Relaxed structures: amorphous Si54H30C16 at 2.259 g/cm³

A learned potential made each cell by melting and quenching, and DFT then relaxed it at 0 K.

A cell of the glass, at a fixed density (C20H38Si68), relaxed in r2SCAN+rVV10:
126
Lattice="11.7169 0 0 0 11.7169 0 0 0 11.7169" pbc="T T T"
H 8.637 0.024 0.039
Si 4.15 10.055 0.033
C 8.958 1.056 0.207
Si 5.209 3.316 0.214
Si 5.246 8.045 0.33
H 10.026 1.038 0.434
H 9.967 5.889 0.431
H 9.798 8.201 0.443
Si 0.766 0.064 0.743
Si 1.679 6.276 0.777
Si 1.996 9.856 0.959
H 8.435 1.413 1.095
Si 0.398 8.131 1.207
Si 7.298 9.187 1.193
Si 0.378 4.366 1.387
H 8.558 5.413 1.354
C 9.592 5.761 1.443
Si 2.201 1.641 1.482
Si 5.709 10.951 1.483
Si 3.812 6.725 1.634
Si 5.766 1.567 1.68
H 9.161 3.153 1.78
H 9.553 6.755 1.893
Si 4.912 4.765 2.03
H 7.038 1.981 2.311
C 10.457 4.806 2.274
Si 10.92 0.008 2.411
Si 9.352 9.998 2.527
C 9.661 3.55 2.672
Si 1.506 3.187 3.044
Si 7.289 7.857 3.147
Si 3.769 1.323 3.169
H 10.779 5.314 3.198
Si 6.64 5.617 3.344
Si 2.512 9.802 3.268
Si 11.256 8.243 3.447
Si 10.321 1.968 3.513
Si 4.685 10.735 3.559
Si 3.628 3.887 3.739
Si 3.462 7.665 3.687
Si 8.303 4.053 3.905
Si 0.354 10.391 3.963
Si 5.441 8.635 4.307
Si 8.39 11.239 4.365
C 8.796 1.399 4.455
C 7.655 2.381 4.507
Si 9.236 7.583 4.462
C 6.407 2.021 4.942
Si 0.454 2.222 4.91
Si 2.799 5.779 4.868
Si 6.195 0.112 4.982
Si 0.898 7.04 5.077
Si 2.334 0.786 5.22
Si 5.202 3.361 5.443
H 0.145 10.714 5.389
H 9.162 1.392 5.486
Si 9.288 5.445 5.465
Si 5.912 5.605 5.603
C 9.096 10.703 6.072
H 10.034 11.272 6.12
H 7.463 8.553 6.319
Si 9.634 8.923 6.341
H 11.138 8.944 6.335
Si 11.377 5.606 6.402
Si 6.07 9.127 6.454
H 9.507 2.86 6.669
Si 4.01 6.461 6.749
Si 2.291 8.192 6.693
Si 2.769 10.631 6.707
C 6.272 10.986 6.654
H 7.382 2 6.894
Si 2.755 2.323 6.936
Si 0.711 3.547 6.871
C 4.412 3.088 7.067
Si 7.672 5.5 7.107
H 11.391 10.911 7.438
Si 7.93 11.392 7.394
H 10.248 1.493 7.49
C 9.421 2.208 7.545
C 8.049 1.536 7.618
Si 4.8 11.451 7.633
H 7.649 4.16 7.744
C 9.402 8.198 8.084
Si 4.135 4.563 8.162
Si 10.771 6.875 8.241
H 9.615 2.856 8.398
Si 4.786 1.882 8.467
Si 5.555 8.136 8.522
C 11.099 10.806 8.478
H 7.574 1.729 8.584
Si 7.815 7.308 8.643
Si 1.129 7.806 8.722
H 11.004 0.089 8.93
Si 0.657 2.826 9.119
Si 9.713 9.728 9.14
C 8.114 10.645 9.117
Si 2.476 10.859 9.091
H 10.337 5.884 9.245
Si 2.582 1.456 9.432
H 7.281 9.979 9.363
Si 4.646 10.1 9.51
Si 0.519 9.844 9.621
Si 2.352 4.312 9.681
H 7.067 4.632 9.689
H 8.081 11.465 9.834
H 9.237 1.47 9.87
H 9.013 3.94 9.997
Si 5.624 4.567 9.972
Si 4.704 6.737 10.207
Si 2.322 6.534 10.265
C 8.137 6.847 10.425
H 7.668 1.983 10.487
H 8.944 6.127 10.521
H 11.248 5.055 10.578
C 8.741 1.938 10.724
C 10.74 9.513 10.755
C 9.271 3.351 10.889
H 8.428 7.773 10.929
Si 11.156 3.624 11.009
H 7.273 6.461 10.961
H 10.821 7.382 10.989
H 0.263 0.486 11.119
H 10.499 10.408 11.348
Si 3.05 2.778 11.358
C 10.744 8.277 11.618
H 8.756 3.857 11.71

A cell of the glass, at a fixed density (C20H38Si68), relaxed in r2SCAN+rVV10:
126
Lattice="11.7169 0 0 0 11.7169 0 0 0 11.7169" pbc="T T T"
C 10.594 0.293 0.063
Si 2.301 6.052 0.158
C 5 3.421 0.33
C 0.903 7.261 0.261
H 4.083 4.007 0.432
H 0.004 6.667 0.411
H 4.743 2.381 0.511
Si 10.875 10.227 0.487
C 1.876 10.306 0.546
H 2.132 11.365 0.521
H 2.462 1.928 0.669
H 5.408 0.529 0.751
H 7.886 2.301 0.813
H 9.873 6.547 0.825
H 10.714 0.911 0.96
H 5.682 3.731 1.134
H 1.013 7.909 1.137
H 11.436 4.697 1.176
C 9.386 9.367 1.253
Si 3.672 9.811 1.274
Si 6.3 6.657 1.372
C 0.707 10.038 1.424
H 0.993 3.497 1.518
H 7.294 7.766 1.492
Si 7.97 10.512 1.524
H 11.003 3.054 1.668
C 0.005 3.855 1.807
Si 4.226 7.591 2.034
H 9.065 3.388 2.114
H 9.707 8.751 2.087
H 10.804 6.415 2.335
Si 2.652 5.828 2.44
Si 5.73 10.291 2.37
H 3.685 2.788 2.483
H 9.104 6.919 2.557
H 9.49 0.393 2.749
H 7.789 0.929 2.733
C 8.444 0.06 2.809
H 0.012 4.157 2.858
H 0.091 1.581 2.953
C 10.035 6.675 3.064
Si 0.802 9.417 3.136
Si 2.716 11.413 3.08
Si 4.858 0.568 3.268
Si 6.871 5.414 3.305
Si 8.336 3.578 3.392
H 7.348 2.474 3.53
Si 3.336 3.843 3.469
H 9.872 5.789 3.677
Si 1.037 1.133 4.007
Si 1.787 7.356 3.998
Si 10.761 8.104 4.039
Si 5.014 8.739 4.05
H 7.498 6.541 4.094
Si 8.196 11.06 4.539
Si 5.026 4.863 4.609
Si 0.29 10.865 4.932
Si 3.881 6.904 5.012
Si 3.78 10.495 4.963
Si 1.999 2.986 5.175
Si 6.863 9.265 5.3
Si 9.541 3.66 5.413
Si 9.953 9.872 5.375
Si 5.11 0.674 5.54
Si 0.227 6.906 5.816
Si 8.034 7.364 5.97
Si 9.78 5.87 6.117
Si 7.32 0.717 6.164
Si 1.916 10.309 6.433
Si 3.511 1.904 6.646
H 10.072 0.281 6.729
Si 7.766 2.924 6.699
Si 5.891 4.206 6.679
Si 1.103 4.754 6.738
Si 4.429 7.587 7.129
Si 11.137 3.226 7.162
Si 6.395 6.347 7.295
Si 9.067 8.959 7.361
Si 5.522 9.585 7.373
Si 0.74 8.589 7.461
Si 2.378 0.317 7.873
Si 10.411 0.184 8.183
Si 7.491 0.013 8.354
Si 4.676 3.172 8.375
Si 2.72 4.534 8.443
Si 9.724 5.604 8.442
Si 0.487 1.55 8.47
C 10.119 3.744 8.728
Si 2.996 6.838 8.731
Si 10.75 9.676 8.714
Si 0.324 6.006 8.825
Si 4.228 10.942 8.81
Si 8.574 2.695 8.892
C 1.275 7.588 8.923
Si 7.327 9.355 8.89
C 8.983 0.867 9.13
Si 7.68 6.811 9.125
Si 5.597 1.008 9.224
Si 11.362 3.119 10.005
H 1.562 10.609 10.104
Si 1.381 4.566 10.319
Si 5.852 3.854 10.434
C 7.631 3.132 10.5
Si 0.747 8.392 10.538
C 10.761 9.184 10.521
Si 3.747 9.52 10.628
H 2.877 2.435 10.722
Si 4.07 7.173 10.702
Si 6.139 6.136 10.778
H 10.039 6.218 10.827
C 7.622 9.53 10.767
C 1.882 9.817 10.803
H 8.218 3.984 10.887
Si 8.939 0.568 10.969
H 1.683 1.149 10.979
H 11.399 0.576 11.094
H 10.629 2.726 11.228
H 6.779 8.958 11.201
Si 6.402 0.62 11.346
H 3.405 0.851 11.32
Si 9.185 8.502 11.306
C 2.603 1.591 11.356
C 7.677 10.941 11.423
C 7.748 1.949 11.503
H 8.483 6.02 11.643
C 9.374 6.64 11.584

A cell of the glass, at a fixed density (C21H38Si69), relaxed in r2SCAN+rVV10:
128
Lattice="11.7881 0 0 0 11.7881 0 0 0 11.7881" pbc="T T T"
C 7.345 3.08 0.097
Si 1.074 7.065 0.412
Si 3.258 7.62 0.422
Si 2.054 10.526 0.401
Si 10.562 5.233 0.487
Si 9.25 7.972 0.514
Si 9.11 2.53 0.606
Si 1.756 4.316 0.557
Si 3.947 5.362 0.69
Si 10.11 10.104 0.775
Si 3.772 2.04 0.86
H 7.788 8.076 0.898
H 8.538 0.2 1.009
H 0.224 1.068 0.987
Si 6.046 6.597 1.024
Si 5.946 2.726 1.293
Si 5.947 10.709 1.481
C 9.055 0.965 1.608
H 11.166 3.074 1.584
C 10.255 3.701 1.592
C 10.134 6.703 1.604
Si 3.76 11.596 1.636
H 10.102 0.636 1.689
C 7.408 5.486 1.746
Si 5.491 8.527 2.189
Si 11.729 7.472 2.362
Si 0.04 9.894 2.442
Si 6.518 0.93 2.631
Si 3.186 8.387 2.604
Si 8.952 5.837 2.765
Si 6.395 4.368 2.897
Si 1.539 4.5 2.859
C 8.397 1.115 2.984
Si 2.929 2.651 3.02
C 9.877 4.069 3.086
Si 9.444 9.439 3.35
H 11.033 0.819 3.517
Si 2.813 6.334 3.653
Si 3.168 0.412 3.787
Si 8.212 11.259 3.89
Si 8.852 2.686 3.956
Si 11.43 4.568 4.187
Si 4.938 5.636 4.21
Si 6.085 7.744 4.24
Si 8.382 7.542 4.335
C 7.354 3.65 4.366
Si 2.962 9.982 4.357
C 11.468 0.917 4.517
H 0.222 1.866 4.539
H 0.416 0.116 4.622
Si 5.258 1.07 4.579
H 6.62 2.983 4.828
Si 4.139 3.07 4.958
Si 11.336 6.73 5.09
Si 10.864 9.113 5.178
H 8.889 4.904 5.325
Si 5.024 9.443 5.437
H 9.77 11.754 5.39
C 7.848 4.584 5.458
H 7.257 5.498 5.526
Si 6.577 11.197 5.544
C 10.394 0.857 5.583
C 9.502 2.082 5.619
Si 1.783 7.006 5.613
Si 1.339 9.294 5.79
H 1.956 1.633 5.947
H 8.591 1.848 6.19
H 9.989 2.9 6.165
Si 0.781 3.848 6.388
H 7.796 4.099 6.426
Si 4.899 5.113 6.517
H 10.814 0.642 6.575
Si 8.39 7.436 6.687
C 1.408 2.124 6.752
Si 2.609 5.332 6.953
H 0.608 1.466 7.087
H 5.537 3.895 7.08
Si 9.523 9.476 7.063
Si 10.38 6.363 7.215
H 2.915 0.132 7.459
H 4.374 1.854 7.46
Si 6.246 6.882 7.532
Si 7.791 10.918 7.525
H 2.094 2.277 7.59
Si 4.995 8.833 7.679
H 6.122 1.821 7.761
H 8.203 2.832 7.852
H 8.185 0.493 7.952
Si 1.516 9.949 7.994
C 5.154 1.49 8.131
H 5.128 0.4 8.16
Si 11.237 4.433 8.226
H 7.656 4.455 8.319
C 2.412 11.554 8.353
H 1.735 0.541 8.71
C 7.996 3.486 8.7
Si 3.038 8.422 8.85
Si 11.109 9.752 8.782
H 9.859 1.075 8.936
H 4.972 1.888 9.13
Si 2.923 6.119 9.113
Si 11.228 7.48 9.065
H 3.166 11.405 9.132
H 7.163 3.056 9.249
Si 6.654 9.635 9.172
Si 7.124 7.31 9.642
Si 9.549 3.763 9.69
H 5.202 4.023 9.71
Si 0.746 5.682 9.744
H 8.538 0.79 10.045
C 9.62 0.98 10.007
Si 9.313 6.939 10.213
Si 4.788 5.302 10.349
Si 10.519 11.177 10.521
H 0.14 0.228 10.563
H 5.259 0.325 10.613
C 9.977 2.267 10.754
Si 2.42 2.65 10.831
Si 3.628 9.443 10.847
H 11.063 2.334 10.929
C 9.291 5.18 10.9
H 7.163 2.511 10.968
C 6.351 6.204 10.97
Si 5.61 10.701 10.957
C 0.479 5.44 11.557
Si 1.207 0.832 11.67
Si 7.616 4.926 11.712
Si 0.216 9.103 11.7

A cell of the glass, at a fixed density (C20H38Si68), relaxed in r2SCAN+rVV10:
126
Lattice="11.7169 0 0 0 11.7169 0 0 0 11.7169" pbc="T T T"
C 3.814 11.431 0.007
Si 7.85 1.371 0.074
C 0.449 9.842 0.186
H 0.991 7.771 0.317
H 11.279 10.49 0.263
H 6.77 7.665 0.403
C 8.002 11.22 0.414
Si 8.139 4.2 0.509
C 0.122 8.392 0.543
H 1.455 0.879 0.608
Si 10.212 5.272 0.632
H 6.289 9.911 0.798
H 3.541 8.482 0.942
H 1.155 10.225 0.932
C 8.473 2.529 1.391
C 4.019 0.131 1.458
H 8.149 11.026 1.476
C 1.748 1.186 1.616
Si 10.293 1.957 1.573
H 0.016 8.314 1.638
Si 5.209 1.593 1.667
Si 2.517 2.876 1.676
Si 4.551 4.844 1.702
Si 2.446 5.935 1.782
Si 8.985 7.975 1.784
H 4.6 11.044 1.938
H 9.38 9.37 2.138
C 2.727 0.246 2.225
H 0.837 1.219 2.223
C 4.293 3.081 2.341
H 2.271 10.966 2.341
Si 7.015 6.97 2.444
H 9.265 0 2.523
Si 10.89 4.012 2.63
H 6.744 11.693 2.649
H 5.445 5.62 2.657
H 6.473 9.922 2.797
Si 1.358 4.297 2.926
H 11.249 10.535 2.88
C 10.035 0.612 3.01
C 6.411 0.972 2.952
Si 7.8 2.182 3.122
Si 10.042 6.355 3.143
Si 3.431 9.248 3.085
H 2.958 0.578 3.244
Si 5.702 8.72 3.225
Si 2.439 7.311 3.578
C 10.991 11.284 3.64
H 0.223 0.035 3.947
H 5.864 0.841 3.898
C 9.293 1.505 4.028
H 8.893 9.288 4.038
Si 4.64 3.608 4.152
Si 7.997 5.842 4.214
Si 0.194 7.232 4.332
H 8.257 10.869 4.37
Si 6.965 3.73 4.605
Si 10.373 2.912 4.685
Si 3.668 5.691 4.797
C 8.936 10.102 4.768
H 8.908 0.912 4.854
C 10.392 10.591 4.912
H 11.714 2.289 4.997
Si 2.992 10.393 5.076
Si 1.796 4.398 5.168
Si 1.925 0.765 5.455
Si 6.127 8.552 5.461
Si 11.306 9.04 5.641
H 10.447 11.333 5.725
Si 3.206 2.698 5.77
Si 0.205 5.718 6.096
Si 8.118 9.384 6.321
Si 4.949 10.354 6.265
Si 8.508 6.16 6.428
Si 4.792 6.881 6.436
H 8.759 0.548 6.517
Si 10.07 4.431 6.499
Si 7.174 2.472 6.674
Si 1.623 9.438 6.657
Si 5.557 0.794 6.865
Si 9.784 7.982 7.121
C 8.666 1.388 7.209
H 9.619 1.933 7.182
H 7.755 10.49 7.244
Si 1.38 11.622 7.538
Si 3.391 1.09 7.574
Si 6.519 5.905 7.687
Si 2.891 7.724 7.679
Si 3.401 3.924 7.82
Si 1.779 5.682 7.781
H 10.346 10.714 8.194
Si 5.194 9.651 8.494
Si 6.561 3.706 8.57
Si 8.526 0.564 8.897
Si 10.165 4.689 8.873
Si 6.271 11.663 8.876
Si 6.565 7.806 9.017
C 9.679 10.819 9.055
H 7.937 8.353 9.22
H 0.259 9.446 9.243
H 9.124 9.885 9.166
Si 10.229 7.072 9.266
Si 3.001 2.41 9.596
Si 3.204 9.085 9.566
Si 1.004 0.788 9.711
Si 0.54 6.029 9.666
Si 8.478 3.554 9.941
H 10.308 10.932 9.94
Si 1.177 10.167 10.181
C 8.925 1.758 10.271
Si 5.267 2.858 10.37
Si 10.741 1.75 10.895
Si 11.554 3.956 10.891
H 6.984 9.719 10.924
Si 5.49 11.712 10.983
Si 5.935 7.002 11.07
H 3.064 0.333 11.231
Si 2.268 6.048 11.212
Si 2.172 3.763 11.261
Si 3.793 7.758 11.336
Si 5.918 4.77 11.611
Si 10.26 7.507 11.612
H 8.899 10.817 11.646
C 6.001 1.665 11.659
H 3.473 10.393 11.688
C 6.733 10.467 11.681

A cell of the glass, at a fixed density (C20H38Si69), relaxed in r2SCAN+rVV10:
127
Lattice="11.7668 0 0 0 11.7668 0 0 0 11.7668" pbc="T T T"
C 4.886 3.36 0.006
H 9.121 7.345 0.111
H 7.643 10.958 0.127
Si 1.134 3.191 0.166
H 11.177 10.002 0.202
H 7.748 3.526 0.371
C 7.434 0.194 0.512
Si 1.721 0.94 0.501
C 10.177 1.623 0.538
H 5.198 10.019 0.507
C 10.205 10.421 0.476
C 4.637 10.957 0.545
C 5.014 4.78 0.579
C 5.141 2.151 0.923
H 6.054 4.988 0.895
H 9.638 9.617 0.931
H 10.169 2.566 1.096
H 11.156 6.882 1.212
H 10.368 4.788 1.401
C 4.361 7.508 1.374
H 4.4 4.869 1.492
Si 0.727 7.448 1.491
Si 10.452 0.142 1.6
H 8.383 6.127 1.582
H 5.429 7.561 1.628
H 3.909 8.484 1.572
H 8.316 8.646 1.582
Si 3.65 1.357 1.721
H 5.869 2.395 1.71
C 4.175 11.329 1.968
H 3.921 6.789 2.067
H 6.184 9.664 2.158
H 3.375 10.678 2.34
Si 0.806 11.544 2.332
Si 7.527 11.707 2.342
Si 0.903 3.785 2.444
Si 9.366 5.324 2.363
C 8.109 8.851 2.639
H 4.981 11.271 2.699
Si 0.202 9.332 2.756
C 7.047 9.956 2.765
C 9.235 0.223 2.982
H 7.659 7.909 2.995
H 6.601 0.869 3.059
Si 1.359 5.897 3.15
Si 2.769 2.675 3.323
Si 8.142 3.678 3.357
H 2.83 5.817 3.353
Si 5.987 4.468 3.6
Si 9.786 8.859 3.587
H 9.477 11.221 3.731
Si 9.274 1.79 3.967
Si 10.035 6.653 4.136
Si 1.392 1.05 4.173
Si 11.446 2.625 4.241
Si 4.727 2.818 4.479
Si 5.029 6.467 4.468
Si 6.467 10.09 4.539
H 4.041 9.438 4.573
Si 1.172 8.573 4.676
Si 3.398 8.099 4.786
Si 0.23 6.461 5.301
Si 6.495 7.93 5.475
Si 4.947 11.53 5.533
Si 7.507 4.423 5.55
Si 8.33 6.548 5.673
Si 4.238 4.718 5.752
Si 9.62 9.528 5.844
Si 2.72 0.206 5.858
Si 8.163 1.403 5.937
Si 0.094 4.024 6.061
Si 7.825 10.892 6.201
Si 1.351 10.221 6.255
Si 5.98 1.639 6.536
Si 2.316 3.976 6.708
Si 11.095 11.058 6.728
Si 11.25 1.599 6.909
Si 3.387 7.687 7.146
Si 5.857 3.896 7.189
Si 5.818 10.517 7.447
Si 2.949 1.883 7.457
Si 5.571 8.274 7.56
Si 11.59 7.173 7.697
Si 9.192 2.155 7.841
Si 9.069 5.891 7.767
Si 9.425 8.418 7.912
Si 10.439 4.074 8.009
Si 1.545 8.821 7.979
Si 2.723 5.714 8.144
Si 6.594 0.49 8.652
Si 0.963 1.798 8.702
Si 10.45 10.384 8.882
C 5.957 4.381 9.024
Si 7.22 7.927 9.076
Si 8.884 0.42 9.32
Si 7.324 5.651 9.335
Si 3.766 1.342 9.54
Si 0.894 6.081 9.5
Si 4.259 5.032 9.656
Si 0.237 3.82 9.806
H 3.64 7.817 9.789
Si 0.8 9.803 9.91
C 5.585 1.26 9.992
Si 1.851 0.103 10.131
H 9.294 7.222 10.119
Si 6.128 3.04 10.373
H 6.414 9.811 10.46
H 8.557 3.576 10.58
C 7.042 8.937 10.644
H 7.9 5.463 10.682
Si 3.243 3.274 10.793
C 3.434 8.002 10.847
H 8.026 9.268 10.981
C 9.825 7.188 11.065
Si 1.527 7.806 11.054
H 10.579 7.972 11.066
H 3.693 9.041 11.055
C 7.815 3.019 11.16
H 10.288 6.207 11.169
C 4.537 5.82 11.332
H 9.71 10.688 11.308
Si 8.589 1.361 11.41
H 6.593 8.318 11.427
H 10.951 1.687 11.536
Si 5.725 0.622 11.745
C 4.161 7.057 11.726
H 3.76 10.832 11.671

A cell of the glass, at a fixed density (C20H38Si68), relaxed in r2SCAN+rVV10:
126
Lattice="11.7169 0 0 0 11.7169 0 0 0 11.7169" pbc="T T T"
H 1.385 2.244 0.012
Si 8.564 10.456 0.211
C 3.206 8.323 0.255
Si 10.722 9.524 0.439
Si 3.935 10.097 0.585
Si 4.047 4.016 0.682
Si 5.693 7.119 0.717
Si 0.041 11.589 0.682
C 3.288 2.345 0.956
Si 7.32 5.323 0.978
Si 11.471 6.166 1.221
Si 4.854 1.367 1.349
Si 8.993 1.85 1.347
H 1.987 4.373 1.72
Si 8.443 7.221 1.762
H 2.705 2.371 1.886
H 4.457 4.701 1.929
Si 2.569 7.72 1.92
H 10.037 3.901 2.013
H 11.489 0.112 2.112
Si 8.175 11.619 2.235
C 1.303 6.342 2.293
C 10.133 6.754 2.447
H 2.02 8.962 2.499
C 9.448 3.168 2.592
C 1.823 4.966 2.619
Si 10.798 8.572 2.568
Si 4.682 7.285 2.827
Si 4.463 11.134 2.761
Si 7.803 4.037 2.947
Si 6.016 2.566 2.965
H 0.251 1.863 3.094
H 1.28 10.913 3.138
H 1.107 4.403 3.218
H 2.751 5.026 3.177
H 0.924 6.752 3.243
H 0.314 8.641 3.372
Si 9.357 10.098 3.463
H 3.02 3.068 3.611
Si 7.648 8.522 3.551
H 10.752 0.788 3.804
Si 5.494 9.269 3.753
Si 6.493 0.526 3.858
C 11.236 1.762 3.909
C 10.272 2.908 3.876
Si 2.459 11.105 4.017
Si 9.99 5.758 4.144
Si 4.316 3.466 4.216
C 10.862 4.168 4.433
Si 4.827 5.712 4.527
H 2.835 8.78 4.458
C 8.302 4.864 4.576
H 2.23 0.671 4.717
H 0.084 1.768 4.845
H 0.144 4.091 4.853
H 11.695 7.224 5.037
C 2.598 9.599 5.146
Si 9.306 3.448 5.466
H 2.665 6.522 5.468
C 10.775 6.808 5.457
H 0.479 9.279 5.491
Si 6.906 5.617 5.56
Si 9.819 10.349 5.649
C 3.699 6.462 5.825
Si 7.553 7.792 5.823
H 3.492 9.715 5.765
Si 7.486 1.384 5.878
H 3.699 1.141 5.985
C 1.43 9.186 6.018
H 4.03 7.459 6.13
Si 5.97 9.453 6.078
Si 4.046 2.55 6.281
H 1.667 4.658 6.309
H 11.086 6.114 6.253
H 1.523 8.146 6.346
Si 9.783 8.143 6.297
H 0.883 0.167 6.385
Si 7.762 10.896 6.496
H 3.723 5.813 6.703
H 1.001 2.47 6.857
H 1.374 9.802 6.918
Si 11.223 11.677 6.89
H 10.615 1.314 7.044
H 3.236 11.284 7.023
Si 2.059 3.475 7.122
Si 6.013 2.34 7.45
H 2.105 6.343 7.556
Si 6.514 4.598 7.655
Si 9.859 3.643 7.955
H 2.617 8.49 8.193
Si 3.665 11.114 8.432
Si 10.55 8.269 8.453
Si 5.37 9.504 8.5
C 2.109 6.461 8.644
Si 7.674 9.868 8.557
Si 8.376 5.357 8.875
Si 11.191 10.508 8.914
H 1.632 1.405 9.034
C 2.018 3.933 8.973
C 2.743 7.784 9.017
Si 4.829 5.291 9.064
Si 0.24 6.553 9.08
Si 4.731 1.367 9.178
Si 0.09 4.275 9.257
C 2.813 5.226 9.278
Si 8.438 7.749 9.347
Si 9.174 1.876 9.534
Si 4.557 7.574 9.508
Si 2.623 2.307 9.715
Si 1.707 10.709 9.716
Si 9.104 11.266 9.775
Si 1.97 8.599 10.569
Si 5.853 4.163 10.993
Si 5.86 10.125 10.95
Si 5.937 0.763 11.097
Si 8.837 4.644 11.059
Si 3.047 5.652 11.139
Si 11.619 7.636 11.133
Si 7.624 2.517 11.184
C 4.162 7.244 11.346
Si 10.641 1.774 11.445
C 2.403 1.866 11.53
Si 11.093 4.168 11.507
H 1.688 6.063 11.579
Si 7.531 8.355 11.55
Si 2.208 11.69 11.686
